Relaxed surfaces of Ca8P5Se (I-4)

Miller indices refer to the conventional cell with roughly a = 8.8 Å, c = 8.8 Å. A slab's termination, or an adsorbate's site, needn't be the most stable one. Unless it was free, the lattice is the bulk crystal's, which may come from another functional.

A (100) slab (24 Ca, 15 P and 3 Se atoms), relaxed in r2SCAN+rVV10:
42
Lattice="8.7023 0 0 0 8.7082 0 0 0 28.0912" pbc="T T F"
Ca 6.651 0.162 7.565
Ca 4.381 4.976 8.137
P 5.524 2.53 8.541
P 4.65 7.592 8.891
Ca 2.94 1.453 9.068
Ca 8.178 2.68 9.32
Se 1.827 4.369 9.37
P 0.04 8.657 9.456
Ca 7.993 5.991 10.348
Ca 2.364 7.188 10.453
P 5.133 6.389 10.766
Ca 5.863 0.46 11.019
Ca 4.897 3.617 11.341
P 3.189 1.154 11.832
P 7.61 3.286 11.907
Ca 0.418 0.658 12.427
Ca 1.652 3.8 12.453
P 0.941 6.557 12.895
Ca 6.95 5.893 13.509
Ca 3.693 7.093 13.491
Se 6.384 0 14.046
P 4.311 4.354 14.046
Ca 3.693 1.615 14.601
Ca 6.95 2.815 14.582
P 0.941 2.151 15.196
Ca 1.652 4.909 15.638
Ca 0.418 8.051 15.664
P 7.61 5.422 16.184
P 3.189 7.555 16.259
Ca 4.897 5.091 16.751
Ca 5.863 8.248 17.073
P 5.133 2.319 17.325
Ca 2.364 1.52 17.639
Ca 7.993 2.717 17.743
P 0.04 0.051 18.635
Se 1.827 4.339 18.721
Ca 8.178 6.028 18.771
Ca 2.94 7.255 19.023
P 4.65 1.116 19.2
P 5.524 6.178 19.551
Ca 4.381 3.732 19.954
Ca 6.651 8.546 20.527

A (323) slab (48 Ca, 30 P and 6 Se atoms), relaxed in r2SCAN+rVV10 with the first 32 atoms held:
84
Lattice="12.311 0 0 -0.0042 14.44 0 0 0 27.4986" pbc="T T F"
Ca 3.853 4.563 11.938
Ca 9.992 11.735 11.97
Ca 2.973 10.298 12.149
Ca 10.867 3.029 12.164
P 11.535 14.413 12.443
P 2.297 7.242 12.459
Ca 6.975 9.039 12.506
Ca 6.966 1.819 12.564
Se 10.782 5.912 12.668
P 3.12 13.136 12.671
P 1.548 3.297 13.099
Ca 7.74 5.019 13.118
P 0.008 10.507 13.132
Ca 6.104 12.295 13.078
Ca 3.841 1.234 13.826
Ca 10.008 8.502 13.794
Ca 4.712 6.968 14.02
Ca 9.129 14.237 14.005
P 5.383 3.912 14.299
P 8.453 11.18 14.315
Ca 0.811 5.757 14.42
Ca 0.819 12.977 14.362
P 9.279 2.634 14.527
Se 4.626 9.851 14.524
Ca 12.263 1.794 14.934
P 6.168 0.005 14.988
P 7.704 7.236 14.955
Ca 1.585 8.958 14.974
Ca 9.996 5.172 15.682
Ca 3.853 12.44 15.65
Ca 2.977 3.736 15.861
Ca 10.867 10.907 15.876
Ca 1.485 7.102 7.847
Ca 0.141 14.406 7.808
Ca 10.378 4.011 8.389
Ca 3.445 11.229 8.381
Ca 2.775 2.452 8.564
Ca 11.02 9.508 8.589
P 11.287 6.606 8.683
Se 10.574 12.468 8.742
P 2.597 13.873 8.654
P 3.282 5.22 8.892
P 12.292 2.32 9.271
P 1.508 9.588 9.26
Ca 6.042 4.375 9.55
Ca 7.781 11.421 9.628
Ca 9.814 0.594 10.181
Ca 4.022 7.759 10.179
P 8.559 3.425 10.406
Ca 9.005 6.569 10.387
P 5.255 10.608 10.416
Ca 4.801 13.676 10.429
Ca 0.845 5.031 10.614
Ca 0.784 12.269 10.701
Se 4.611 2.06 10.776
P 9.325 9.3 10.814
P 6.206 6.519 11.336
Ca 12.273 8.313 11.331
P 7.663 13.713 11.279
Ca 1.58 1.031 11.357
Ca 6.979 9.717 16.036
Ca 6.986 2.492 16.131
P 2.416 0.569 16.186
P 11.461 7.809 16.166
Se 10.802 13.875 16.431
P 3.196 6.809 16.492
Ca 7.877 12.983 16.725
P 0.089 3.894 16.779
Ca 5.943 5.612 16.825
P 1.493 11.122 16.761
Ca 3.719 9.471 17.535
Ca 10.027 2.296 17.564
Ca 4.943 0.456 17.724
Ca 9.102 7.598 17.679
Ca 0.817 6.31 17.822
Ca 0.896 13.503 17.844
P 8.469 4.774 18.044
P 5.365 11.873 18.043
Se 4.718 3.272 18.19
P 8.579 10.421 18.429
P 7.762 0.646 18.753
P 6.422 10.089 18.854
Ca 7.04 3.13 19.648
Ca 7.372 12.588 19.878

A (231) slab (40 Ca, 25 P and 5 Se atoms), relaxed in r2SCAN+rVV10 with the first 28 atoms held:
70
Lattice="7.5398 0 0 2.5246 18.8042 0 0 0 27.6244" pbc="T T F"
P 3.807 15.103 11.886
Ca 9.802 17.51 11.857
Ca 2.258 10.422 12.017
P 2.508 0.205 12.199
P 1.231 4.877 12.164
Ca 3.386 7.199 12.222
Ca 7.099 7.214 12.22
Se 6.281 1.683 12.479
Ca 3.442 3.146 12.704
Ca 4.728 12.499 12.681
Ca 8.549 14.207 12.998
P 5.029 9.407 13.061
Ca 6.002 16.487 13.133
P 5.023 5.352 13.667
P 1.289 8.388 14.213
Ca 7.284 10.794 14.184
Ca 7.28 3.707 14.344
Ca 0.868 0.484 14.549
Ca 4.581 0.499 14.547
P 2.515 12.295 14.526
P 8.777 16.966 14.492
Se 6.288 13.772 14.806
Ca 2.21 5.784 15.008
Ca 3.449 15.235 15.032
Ca 6.031 7.492 15.325
P 2.511 2.692 15.388
Ca 3.484 9.772 15.46
P 5.03 17.441 15.994
P 6.364 18.672 7.55
Ca 1.955 1.845 7.702
Ca 5.735 2.052 7.772
Ca 8.407 17.056 8.048
Ca 6.827 6.645 8.078
P 7.676 4.069 8.241
Ca 3.252 9.224 8.635
P 7.538 0.143 9.055
Ca 2.339 5.329 9.543
P 3.773 2.988 9.656
P 4.767 7.163 9.704
P 3.919 11.649 9.724
Ca 4.839 17.374 9.659
Se 8.501 8.273 9.809
Ca 5.829 13.828 10.049
Ca 2.039 13.691 10.066
Ca 4.737 0.479 10.434
Ca 6.061 9.957 10.492
P 7.567 16.007 10.496
Ca 5.961 4.428 10.727
Ca 1.027 2.168 10.768
P 7.569 12.118 11.403
Ca 7.296 15.753 16.439
Ca 4.874 4.301 16.483
P 6.145 1.668 16.559
P 7.474 5.57 16.837
P 6.301 10.2 16.83
Ca 8.347 12.374 16.834
Se 3.688 7.052 17.176
Ca 4.621 12.559 17.178
Ca 8.563 8.37 17.339
Ca 9.797 17.992 17.408
Ca 3.503 0.877 17.476
Ca 0.708 3.002 17.717
P 2.509 15.011 17.902
P 2.568 10.838 18.45
Ca 4.683 9.144 18.731
Ca 4.92 16.423 18.809
P 6.736 14.103 18.851
P 8.282 15.708 19.155
Se 1.518 0.384 19.366
Ca 9.254 13.124 19.855

A (001) slab (48 Ca, 30 P and 6 Se atoms), relaxed in r2SCAN+rVV10 with the first 28 atoms held:
84
Lattice="8.7082 0 0 0 17.4163 0 0 0 27.5423" pbc="T T F"
P 4.354 4.354 11.861
P 4.354 13.062 11.861
Ca 7.113 3.738 12.392
Ca 1.595 4.97 12.392
Ca 7.113 12.446 12.392
Ca 1.595 13.678 12.392
P 1.114 2.182 12.925
P 7.595 6.527 12.925
P 1.114 10.89 12.925
P 7.595 15.235 12.925
Ca 7.177 0.607 13.551
Ca 1.532 8.101 13.551
Ca 7.177 9.315 13.551
Ca 1.532 16.809 13.551
Se 4.354 0 14.037
Se 4.354 8.708 14.037
Ca 3.747 2.822 14.523
Ca 4.961 5.886 14.523
Ca 3.747 11.531 14.523
Ca 4.961 14.594 14.523
P 6.536 3.24 15.148
P 2.173 5.468 15.148
P 6.536 11.949 15.148
P 2.173 14.176 15.148
Ca 0.616 2.759 15.681
Ca 8.092 5.949 15.681
Ca 0.616 11.467 15.681
Ca 8.092 14.657 15.681
Ca 2.191 8.792 7.414
P 8.353 8.072 7.661
Ca 1.539 0.122 7.845
Ca 4.943 0.77 8.049
Ca 1.449 5.345 8.233
Ca 5.744 8.941 8.195
P 2.804 2.597 8.435
P 3.473 10.991 8.382
P 7.564 0.462 8.518
P 3.605 15.852 8.726
P 3.747 6.915 8.876
Ca 2.48 13.423 9.139
Ca 4.985 4.317 9.202
Ca 5.687 12.264 9.415
Se 8.424 13.113 9.65
Se 7.893 4.513 9.669
Ca 0.41 10.312 9.934
Ca 0.421 2.066 10.161
Ca 8.158 7.265 10.289
Ca 8.181 15.858 10.311
P 6.451 0.88 10.495
P 2.305 7.605 10.531
P 2.254 16.421 10.496
P 6.454 9.76 10.797
Ca 3.585 1.717 11.205
Ca 3.617 10.288 11.24
Ca 4.926 15.8 11.337
Ca 4.99 7.117 11.491
P 0.011 0 16.262
P 0.015 8.71 16.291
Ca 5.986 0.534 16.795
Ca 2.744 8.185 16.793
Ca 5.988 9.232 16.791
Ca 2.741 16.893 16.802
P 3.305 2.303 17.394
P 5.411 6.403 17.394
P 3.306 11.02 17.399
P 5.407 15.12 17.387
Ca 6.013 3.686 17.804
Ca 2.704 5.03 17.804
Ca 6.009 12.39 17.802
Ca 2.701 13.737 17.808
Se 0.005 4.352 18.422
Se 0.001 13.069 18.415
Ca 0.497 1.532 18.837
Ca 8.232 7.183 18.836
Ca 0.499 10.238 18.836
Ca 8.228 15.891 18.834
P 6.513 0.807 19.637
P 2.217 7.898 19.641
P 6.512 9.519 19.637
P 2.21 16.608 19.639
Ca 3.858 1.495 19.914
Ca 4.87 7.213 19.916
Ca 3.859 10.201 19.917
Ca 4.866 15.921 19.911

A (102) slab (48 Ca, 30 P and 6 Se atoms), relaxed in r2SCAN+rVV10 with the first 36 atoms held:
84
Lattice="8.7082 0 0 0 19.4694 0 0 0 27.1843" pbc="T T F"
Ca 1.595 2.738 11.44
Ca 0.616 10.021 11.402
P 4.354 1.95 11.64
Se 4.354 6.817 11.64
P 7.595 4.369 11.659
P 5.468 14.112 11.663
Ca 1.532 6.057 11.804
Ca 0.607 18.14 11.89
P 6.536 10.213 12.094
Ca 7.177 7.143 12.346
Ca 3.747 9.56 12.467
Ca 8.092 12.874 12.828
Ca 2.759 15.266 12.836
P 2.173 12.206 13.089
Ca 4.97 4.181 13.348
Ca 5.949 16.368 13.386
Se 0 0.978 13.586
P 1.114 8.272 13.61
P 0 15.58 13.586
P 3.24 17.999 13.606
Ca 5.886 0.217 13.75
Ca 4.961 12.3 13.836
P 2.182 4.373 14.04
Ca 2.822 1.304 14.292
Ca 8.101 3.72 14.413
Ca 3.738 7.034 14.774
Ca 7.113 9.427 14.782
P 6.527 6.366 15.036
Ca 1.595 10.528 15.332
Ca 0.616 17.811 15.295
P 4.354 9.74 15.532
Se 4.354 14.607 15.532
P 5.468 2.432 15.556
P 7.595 12.159 15.552
Ca 1.532 13.847 15.696
Ca 0.607 6.46 15.782
Se 4.041 18.588 7.735
Ca 0.504 2.505 7.759
Ca 6.664 19.428 8.094
P 6.498 2.831 8.171
Ca 1.43 17.665 8.278
Ca 3.716 1.841 8.681
Ca 2.388 7.698 8.884
P 2.244 4.474 8.979
P 7.443 17.006 8.955
Ca 8.185 5.182 9.092
Ca 4.903 16.019 9.455
P 1.026 0.614 9.623
P 3.57 10.212 9.575
P 8.536 7.766 9.791
Ca 5.912 8.693 9.79
Se 8.656 12.458 9.752
Ca 4.952 4.427 10.062
Ca 5.95 11.948 10.058
P 2.248 15.987 10.237
Ca 2.637 12.888 10.367
Ca 8.255 15.11 10.656
P 6.56 18.068 10.78
Ca 7.118 1.715 10.867
Ca 3.697 18.742 10.881
P 6.578 18.102 16.063
Ca 7.19 14.854 16.176
Ca 3.788 17.345 16.291
Ca 8.124 1.348 16.631
Ca 2.515 3.647 16.821
P 2.107 0.591 16.942
Ca 5.896 4.487 17.085
Ca 4.812 12.257 17.248
P 8.542 4.118 17.398
P 5.594 9.705 17.374
Se 0.33 8.71 17.504
Ca 4.837 0.534 17.615
P 3.737 6.205 17.604
P 1.078 16.135 17.671
Ca 6.583 7.283 17.807
Ca 8.01 11.293 18.079
Ca 3.042 8.949 18.163
P 2.12 12.247 18.16
Ca 6.956 16.885 18.637
Ca 3.823 14.985 18.781
P 6.507 13.969 18.887
Ca 1.9 18.395 19.083
P 4.452 17.707 19.27
Ca 0.467 14.107 19.407

A (134) slab (48 Ca, 30 P and 6 Se atoms), relaxed in r2SCAN+rVV10 with the first 34 atoms held:
84
Lattice="7.5398 0 0 -2.5178 25.6353 0 0 0 27.2833" pbc="T T F"
P 5.015 22.674 11.562
Ca -0.98 20.259 11.8
P 6.244 2.844 12.191
P 3.785 18.877 12.208
Ca 4.084 25.33 12.158
Se 6.274 6.899 12.416
P -0.008 17.352 12.603
Ca 0.247 23.663 12.631
P 5.018 14.158 12.662
Ca -0.882 11.796 12.816
Ca 2.945 11.797 12.831
Ca 4.013 8.682 12.945
Ca 2.76 21.48 12.889
Ca 2.805 15.99 12.964
P 2.504 3.941 13.27
Ca 4.049 1.525 13.508
P 1.274 0.143 13.915
Ca 1.573 6.596 13.865
P 1.215 9.745 13.899
Se 1.245 13.8 14.123
Ca 5.275 4.929 14.338
P 2.503 24.253 14.31
P -0.011 21.059 14.369
Ca 1.629 18.698 14.524
Ca 5.456 18.698 14.538
Ca 0.249 2.746 14.596
Ca -1.016 15.583 14.652
Ca -2.224 22.891 14.671
P 5.015 10.842 14.977
Ca 6.56 8.427 15.215
P 3.785 7.044 15.622
Ca 4.084 13.498 15.572
P 3.726 16.646 15.606
Se 3.756 20.701 15.83
Ca 0.48 2.559 7.855
P 0.225 8.711 8.292
Ca 1.406 6.184 8.43
P 6.382 4.728 8.836
Ca -0.714 11.154 8.805
P 7.299 0.155 9.147
P 2.524 3.579 9.233
Ca 2.648 9.79 9.325
Ca 5.518 7.469 9.458
Ca -0.857 23.68 9.531
Ca 5.131 2.093 9.583
Ca 3.026 23.427 9.639
P 2.654 15.887 9.98
Ca 3.748 13.387 10.184
P 1.055 21.546 10.343
P 1.233 11.99 10.534
Ca 1.765 18.521 10.453
P 4.969 10.503 10.75
Se 1.217 25.485 10.691
P 2.643 7.263 10.836
Ca 4.157 4.847 11.11
Ca 5.151 16.802 11.052
Ca 1.482 1.662 11.16
Ca 0.49 4.805 11.213
Ca 0.357 9.016 11.333
Ca 0.393 14.637 11.269
P 4.965 2.174 16
Ca 0.229 11.877 16.022
P 0.057 5.66 16.102
Ca 2.581 3.848 16.241
Ca 1.595 22.434 16.172
Ca 4.316 25.629 16.236
Ca 2.854 0.109 16.313
Ca 2.777 9.842 16.257
P -0.197 17.824 16.672
Ca 1.416 15.355 16.993
Ca -1.17 20.542 17.069
P -0.896 23.357 17.186
P -1.148 13.927 17.318
P 4.083 5.658 17.417
Se 0.965 1.941 17.557
Ca 6.319 3.773 17.697
P 2.549 12.709 17.698
Ca 1.767 7.173 17.809
P -0.013 9.513 17.767
Ca 5.319 16.393 17.816
Ca 5.141 11.438 18.072
Ca 5.623 7.642 18.314
Se 3.573 9.203 19.276
Ca 1.485 11.009 19.448

A (112) slab (24 Ca, 15 P and 3 Se atoms), relaxed in r2SCAN+rVV10 with the first 18 atoms held:
42
Lattice="7.5398 0 0 0 12.3152 0 0 0 25.3819" pbc="T T F"
Ca 5.277 4.642 10.706
Ca 1.502 10.803 10.765
Ca 2.764 6.811 11.063
Ca 6.602 8.544 11.071
Ca 0.434 1.512 11.519
Ca 4.147 1.516 11.505
P 2.507 3.828 12.011
P 6.244 11.56 11.976
Ca 0.294 5.504 12.809
P 5.021 6.913 12.84
P 1.274 8.488 12.883
Ca 4.049 9.929 12.875
P 2.504 0 13.316
Se 6.274 3.079 13.316
Ca 4.013 4.645 14.318
Ca 0.249 10.8 14.259
Ca 5.275 0.654 14.617
Ca 1.573 2.386 14.624
Ca 0.515 0.254 7.754
Ca 4.274 2.809 7.787
Ca 1.645 7.765 8.138
Ca 5.528 7.486 8.158
P 3.545 5.486 8.301
P 7.319 9.898 8.297
P 2.676 0.918 9.172
P 6.445 2.115 9.197
Ca 1.365 3.877 9.322
Ca 5.196 11.563 9.305
Se 3.708 9.163 9.718
P 7.5 6.228 9.807
Ca 6.68 7.625 15.367
Ca 2.943 7.772 15.435
P 1.165 5.253 15.57
P 4.939 10.13 15.563
P 0.039 0.901 16.434
Ca 2.642 11.804 16.378
P 3.842 2.195 16.47
Ca 6.426 3.603 16.517
P 4.866 5.986 16.775
Se 1.094 9.388 16.907
Ca 2.8 4.456 17.64
Ca 6.51 10.993 17.598

A (233) slab (48 Ca, 30 P and 6 Se atoms), relaxed in r2SCAN+rVV10 with the first 32 atoms held:
84
Lattice="12.311 0 0 0.0042 14.44 0 0 0 27.4832" pbc="T T F"
Ca 6.958 1.212 11.927
Ca 0.794 8.477 11.89
Ca 7.723 7.003 12.15
Ca 12.247 14.228 12.218
P 8.436 3.971 12.427
P 11.522 11.148 12.4
Ca 3.836 5.802 12.549
Ca 3.824 13.016 12.492
P 12.303 2.629 12.661
P 7.687 9.83 12.69
P 9.259 0.008 13.126
Ca 2.957 1.739 13.126
Se 10.765 7.224 13.125
Ca 4.695 8.939 13.078
Ca 6.949 12.416 13.746
Ca 0.803 5.151 13.783
Ca 1.568 10.941 14.006
Ca 6.087 3.726 14.074
P 5.362 0.647 14.256
Ca 9.975 2.515 14.348
P 2.28 7.909 14.283
Ca 9.992 9.741 14.405
P 6.147 6.568 14.517
P 1.532 13.769 14.546
Ca 10.851 12.878 14.934
P 3.103 3.947 14.982
Ca 9.112 5.678 14.982
Se 4.609 11.163 14.981
Ca 0.79 1.914 15.602
Ca 6.958 9.089 15.639
Ca 7.719 0.44 15.862
Ca 12.243 7.665 15.93
Ca 10.691 10.88 7.712
Ca 9.288 3.816 7.805
Ca 0.435 0.78 8.34
Ca 7.307 7.94 8.394
P 11.781 3.315 8.637
Ca 12.073 6.352 8.601
P 8.206 10.575 8.645
Ca 7.845 13.535 8.597
P 7.494 1.933 8.888
P 0.198 9.174 8.856
Se 10.773 13.456 9.131
P 9.24 6.269 9.277
Ca 4.777 0.874 9.544
Ca 2.933 8.175 9.579
Ca 6.826 4.501 10.127
Ca 0.982 11.643 10.156
P 2.178 0.139 10.369
Ca 1.636 3.265 10.426
P 5.473 7.297 10.382
Ca 5.975 10.456 10.443
Ca 10.003 9.008 10.583
Ca 9.953 1.827 10.69
P 1.459 5.991 10.849
P 6.205 13.206 10.836
Se 4.553 3.216 11.269
Ca 10.857 4.95 11.301
P 3.131 10.435 11.357
Ca 9.122 12.171 11.358
Ca 3.847 13.754 16.03
P 11.642 4.495 16.109
Ca 3.842 6.497 16.08
P 8.358 11.766 16.188
P 7.685 3.361 16.415
P 0.05 10.706 16.468
Ca 4.873 2.466 16.747
P 9.298 7.797 16.778
Se 10.703 0.609 16.871
Ca 2.719 9.511 16.937
Ca 0.759 13.324 17.381
Ca 6.954 6.134 17.469
Ca 1.793 4.39 17.679
Ca 6.047 11.523 17.731
Ca 9.997 3.153 17.795
Ca 10.008 10.217 17.821
P 2.311 1.354 18.013
P 5.36 8.666 17.998
P 1.722 7.13 18.095
P 5.461 14.281 18.423
P 3.276 13.931 18.855
Se 4.719 4.491 19
Ca 3.869 7.118 19.652
Ca 4.228 1.838 19.938
